Relaxed structures from a DFT study of Ruddlesden-Popper Ca2HfO4; (001) film at +2% biaxial strain

They can include metastable forms, forms that only their symmetry keeps from distorting, and reference structures, such as a clean host or a free molecule. Many lattices were held, and may come from another functional. Learned potentials proposed many of the starting structures, and made any amorphous part.

A crystal, started in the Ruddlesden–Popper n = 1 structure (Ca2HfO4), relaxed in PBEsol while clamped as a (001) film:
{"group": "Pbca", "cell": {"a": 5.797, "b": 5.797, "c": 11.578}, "sites": [["Ca", "8c", 0.0184, 0.5524, 0.3465], ["Hf", "4b", 0, 0, 0.5], ["O", "8c", 0.0991, 0.5446, 0.8305], ["O", "8c", 0.2014, 0.7009, 0.5338]]}

A crystal, started in the Ruddlesden–Popper n = 1 structure (Ca2HfO4), relaxed in r2SCAN+rVV10 while clamped as a (001) film:
{"group": "Pbca", "cell": {"a": 5.797, "b": 5.797, "c": 11.607}, "sites": [["Ca", "8c", 0.0165, 0.5522, 0.3466], ["Hf", "4b", 0, 0, 0.5], ["O", "8c", 0.0988, 0.5434, 0.8308], ["O", "8c", 0.2029, 0.7026, 0.5341]]}

A crystal, started in the Ruddlesden–Popper n = 1 structure (Ca2HfO4), relaxed in LDA while clamped as a (001) film:
{"group": "Pbca", "cell": {"a": 5.744, "b": 5.744, "c": 11.435}, "sites": [["Ca", "8c", 0.0171, 0.5538, 0.3464], ["Hf", "4b", 0, 0, 0.5], ["O", "8c", 0.1022, 0.5464, 0.8299], ["O", "8c", 0.201, 0.7004, 0.5349]]}
